Relaxed surfaces of RuBe4 (Cmcm)

Miller indices refer to the conventional cell with roughly a = 3.6 Å, b = 10.9 Å, c = 4.6 Å. A slab's termination, or an adsorbate's site, needn't be the most stable one. Unless it was free, the lattice is the bulk crystal's, which may come from another functional.

A (010) slab (24 Be and 6 Ru atoms), relaxed in PBEsol:
30
Lattice="3.5997 0 0 0 4.576 0 0 0 29.7478" pbc="T T F"
Be 0 0.036 7.296
Be 0 2.252 7.296
Be 1.8 3.432 7.96
Ru 1.8 1.144 8.347
Be 0 2.29 9.453
Be 0 4.574 9.453
Ru 1.8 3.432 10.45
Be 1.8 1.144 10.659
Be 0 2.293 11.623
Be 0 4.571 11.623
Be 1.8 0.011 12.659
Be 1.8 2.277 12.659
Be 0 3.432 13.593
Ru 0 1.144 13.814
Be 1.8 0 14.874
Be 1.8 2.288 14.874
Ru 0 3.432 15.934
Be 0 1.144 16.155
Be 1.8 2.299 17.089
Be 1.8 4.565 17.089
Be 0 0.005 18.125
Be 0 2.283 18.125
Be 1.8 3.432 19.089
Ru 1.8 1.144 19.297
Be 0 0.002 20.295
Be 0 2.286 20.295
Ru 1.8 3.432 21.401
Be 1.8 1.144 21.787
Be 0 2.324 22.452
Be 0 4.54 22.452

A (150) slab (48 Be and 12 Ru atoms), relaxed in PBEsol:
60
Lattice="4.576 0 0 0 10.5253 0 0 0 24.0674" pbc="T T F"
Be 3.432 7.002 7.207
Be 0.001 5.056 7.26
Be 2.287 5.056 7.26
Be 0.049 9.142 7.314
Be 2.239 9.142 7.314
Be 1.144 0.75 7.419
Be 2.329 2.776 7.351
Be 4.534 2.776 7.351
Ru 3.432 0.691 7.629
Ru 1.144 7.047 7.572
Be 3.432 3.921 8.945
Ru 1.144 4.11 9.124
Be 0.058 1.919 9.241
Be 2.23 1.919 9.241
Ru 3.432 8.341 9.224
Be 2.309 6.213 9.289
Be 4.555 6.213 9.289
Be 0.029 10.347 9.301
Be 2.259 10.347 9.301
Be 1.144 8.266 9.454
Be 3.432 0.873 10.961
Be 0.043 3.082 11.017
Be 2.245 3.082 11.017
Ru 3.432 5.114 11.055
Be 2.31 7.308 11.136
Be 4.554 7.308 11.136
Be 0.01 9.371 11.119
Be 2.278 9.371 11.119
Ru 1.144 0.929 11.173
Be 1.144 5.285 11.189
Ru 3.432 2.148 12.895
Be 2.298 4.232 12.948
Be 4.566 4.232 12.948
Be 0.022 6.295 12.931
Be 2.266 6.295 12.931
Be 3.432 8.318 12.878
Ru 1.144 8.489 13.013
Be 1.144 2.205 13.106
Be 2.331 10.521 13.051
Be 4.533 10.521 13.051
Be 3.432 5.337 14.613
Be 2.346 1.159 14.827
Be 4.518 1.159 14.827
Be 2.316 3.256 14.766
Be 4.547 3.256 14.766
Ru 1.144 5.262 14.843
Be 0.021 7.39 14.778
Be 2.267 7.39 14.778
Ru 3.432 9.493 14.944
Be 1.144 9.682 15.122
Ru 1.144 2.386 16.439
Ru 3.432 6.556 16.495
Be 3.432 2.328 16.649
Be 0.041 0.302 16.717
Be 2.247 0.302 16.717
Be 2.337 4.461 16.753
Be 4.527 4.461 16.753
Be 2.289 8.547 16.807
Be 4.575 8.547 16.807
Be 1.144 6.601 16.86

A (130) slab (40 Be and 10 Ru atoms), relaxed in PBEsol:
50
Lattice="4.576 0 0 0 7.678 0 0 0 26.6736" pbc="T T F"
Be 0.014 1.392 7.326
Be 2.274 1.392 7.326
Be 1.144 7.112 7.767
Ru 3.432 7.128 7.952
Be 0.045 5.041 8.14
Be 2.243 5.041 8.14
Be 3.432 2.92 8.499
Ru 1.144 3.01 8.75
Be 0.031 0.958 9.309
Be 2.257 0.958 9.309
Be 0.02 6.62 9.803
Be 2.268 6.62 9.803
Ru 3.432 4.614 10.169
Be 1.144 4.663 10.402
Be 0.003 2.609 10.768
Be 2.285 2.609 10.768
Be 3.432 0.341 11.232
Ru 1.144 0.541 11.313
Be 0.023 6.114 11.797
Be 2.265 6.114 11.797
Be 2.307 4.102 12.312
Be 4.557 4.102 12.312
Ru 3.432 2.032 12.81
Be 1.144 2.202 12.943
Be 0 0 13.337
Be 2.288 0 13.337
Be 3.432 5.476 13.73
Ru 1.144 5.646 13.863
Be 0.019 3.576 14.361
Be 2.269 3.576 14.361
Be 2.311 1.564 14.877
Be 4.553 1.564 14.877
Ru 3.432 7.137 15.361
Be 1.144 7.337 15.441
Be 2.291 5.069 15.906
Be 4.573 5.069 15.906
Be 3.432 3.015 16.272
Ru 1.144 3.064 16.505
Be 2.308 1.058 16.871
Be 4.556 1.058 16.871
Be 2.319 6.72 17.364
Be 4.545 6.72 17.364
Ru 3.432 4.668 17.924
Be 1.144 4.758 18.175
Be 2.333 2.637 18.533
Be 4.531 2.637 18.533
Ru 1.144 0.55 18.722
Be 3.432 0.566 18.906
Be 2.302 6.286 19.348
Be 4.562 6.286 19.348

A (021) slab (24 Be and 6 Ru atoms), relaxed in PBEsol with the first 10 atoms held:
30
Lattice="3.5997 0 0 -1.7998 7.123 0 0 0 23.8605" pbc="T T F"
Be 1.8 2.485 10.717
Be 0 3.941 11.006
Be 1.8 0.242 11.121
Be 1.8 5.653 11.064
Be 0 1.698 11.41
Be 1.8 3.972 12.49
Ru 0 5.574 12.623
Be 0 0 12.817
Ru 1.8 1.549 13.011
Be 0 3.151 13.144
Be 0 6.74 7.235
Be 0 0.968 7.537
Be 1.8 2.707 7.629
Be 0 4.427 7.639
Be 1.8 5.863 7.847
Be 1.8 1.005 8.87
Ru 0 2.649 9.133
Be 1.8 4.185 9.269
Ru 0 5.72 9.515
Be 0 0.205 9.63
Be 1.8 5.419 14.233
Be 0 6.912 14.53
Be 1.8 3.158 14.633
Be 0 1.526 14.658
Be 0 4.595 14.895
Ru 1.8 1.416 16.099
Be 1.8 7.037 16.2
Be 0 2.971 16.412
Ru 1.8 4.568 16.359
Be 0 6.053 16.604

A (110) slab (24 Be and 6 Ru atoms), relaxed in PBEsol with the first 10 atoms held:
30
Lattice="4.576 0 0 0 5.7478 0 0 0 23.9854" pbc="T T F"
Be 2.301 2.094 10.629
Be 4.563 2.094 10.629
Be 3.432 3.974 11.248
Ru 1.144 4.175 11.315
Ru 3.432 0.446 11.98
Be 1.144 0.647 12.047
Be 0.013 2.526 12.666
Be 2.275 2.526 12.666
Be 0 4.621 13.357
Be 2.288 4.621 13.357
Be 2.301 3.211 7.308
Be 4.563 3.211 7.308
Be 3.432 5.135 7.843
Ru 1.144 5.21 7.919
Be 1.144 1.72 8.612
Ru 3.432 1.651 8.602
Be 0.044 3.684 9.285
Be 2.244 3.684 9.285
Be 0.022 0.012 9.893
Be 2.266 0.012 9.893
Be 2.294 0.996 14.044
Be 4.57 0.996 14.044
Be 3.432 2.825 14.661
Ru 1.144 3.053 14.728
Ru 3.432 5.1 15.318
Be 1.144 5.277 15.55
Be 2.358 1.356 16.11
Be 4.506 1.356 16.11
Be 2.4 3.496 16.552
Be 4.464 3.496 16.552

A (112) slab (48 Be and 12 Ru atoms), relaxed in PBEsol:
60
Lattice="5.7478 0 0 -2.2544 8.2272 0 0 0 24.7171" pbc="T T F"
Be 3.529 0.69 7.262
Be 2.576 4.694 7.289
Be 2.9 7.283 7.505
Be -0.161 1.253 7.568
Ru 4.113 3.079 7.599
Be -1.026 5.513 7.583
Be 1.989 2.014 7.721
Be 0.56 3.845 7.83
Be 0.982 6.122 7.868
Ru -0.69 7.888 7.966
Be 2.503 3.502 9.141
Be 1.427 7.639 9.195
Be 3.974 1.719 9.311
Ru 3.048 5.856 9.279
Be -1.091 4.097 9.507
Ru 0.499 2.307 9.622
Be -2.247 8.211 9.553
Be -0.474 6.482 9.714
Be 2.115 0.601 9.931
Be 0.959 4.704 9.858
Be 1.397 6.367 11.031
Be 2.533 2.269 11.08
Ru 4.168 0.526 11.239
Be 2.838 4.58 11.193
Be 4.668 2.834 11.4
Be 3.457 6.924 11.385
Be 0.638 1.149 11.637
Ru -0.696 5.177 11.587
Be 0.963 3.434 11.748
Be -0.158 7.51 11.828
Be 2.524 1.013 12.889
Be 1.403 5.089 12.969
Ru 3.062 3.346 13.13
Be 1.728 7.374 13.08
Be 4.657 1.599 13.332
Be 3.446 5.689 13.317
Be -0.472 3.943 13.524
Ru -1.802 7.997 13.478
Be -0.167 6.254 13.637
Be 0.97 2.156 13.686
Be 0.251 7.923 14.786
Be 1.407 3.819 14.859
Be 2.84 2.041 15.003
Ru 1.867 6.216 15.096
Be 4.613 0.312 15.164
Be 3.457 4.426 15.21
Ru -0.682 2.667 15.438
Be -1.608 6.804 15.406
Be 0.939 0.885 15.522
Be -0.137 5.021 15.576
Ru 3.056 0.635 16.751
Be 1.384 2.402 16.849
Be 1.807 4.678 16.887
Be 0.377 6.509 16.996
Be 3.392 3.01 17.134
Ru 4.001 5.444 17.118
Be 2.528 7.27 17.149
Be 5.214 1.24 17.212
Be -0.21 3.829 17.428
Be -1.163 7.833 17.455

A (100) slab (48 Be and 12 Ru atoms), relaxed in PBEsol:
60
Lattice="4.576 0 0 0 10.9174 0 0 0 23.4191" pbc="T T F"
Be 0.049 2.255 7.157
Be 2.239 2.255 7.157
Be 3.432 4.208 7.223
Be 1.144 6.709 7.223
Be 2.337 8.663 7.157
Be 4.527 8.663 7.157
Be 0 0 7.294
Be 2.288 0 7.294
Ru 1.144 4.357 7.352
Ru 3.432 6.56 7.352
Be 1.144 1.257 8.888
Be 3.432 9.661 8.888
Ru 3.432 1.082 9.03
Be 0.027 3.25 9.024
Be 2.261 3.25 9.024
Be 0 5.459 9.007
Be 2.288 5.459 9.007
Be 2.314 7.667 9.024
Be 4.549 7.667 9.024
Ru 1.144 9.836 9.03
Be 0 0 10.797
Be 2.288 0 10.797
Be 2.297 2.207 10.812
Be 4.567 2.207 10.812
Be 3.432 4.178 10.805
Ru 1.144 4.397 10.841
Ru 3.432 6.52 10.841
Be 1.144 6.74 10.805
Be 0.009 8.711 10.812
Be 2.279 8.711 10.812
Ru 3.432 1.061 12.578
Be 1.144 1.281 12.614
Be 0.009 3.252 12.607
Be 2.279 3.252 12.607
Be 0 5.459 12.622
Be 2.288 5.459 12.622
Be 2.297 7.666 12.607
Be 4.567 7.666 12.607
Be 3.432 9.636 12.614
Ru 1.144 9.856 12.578
Be 0 0 14.412
Be 2.288 0 14.412
Be 2.314 2.209 14.395
Be 4.549 2.209 14.395
Ru 1.144 4.377 14.389
Ru 3.432 6.54 14.389
Be 0.027 8.709 14.395
Be 2.261 8.709 14.395
Be 3.432 4.202 14.531
Be 1.144 6.715 14.531
Ru 3.432 1.102 16.067
Be 0 5.459 16.126
Be 2.288 5.459 16.126
Ru 1.144 9.816 16.067
Be 1.144 1.251 16.196
Be 3.432 9.667 16.196
Be 2.337 3.204 16.262
Be 4.527 3.204 16.262
Be 0.049 7.713 16.262
Be 2.239 7.713 16.262
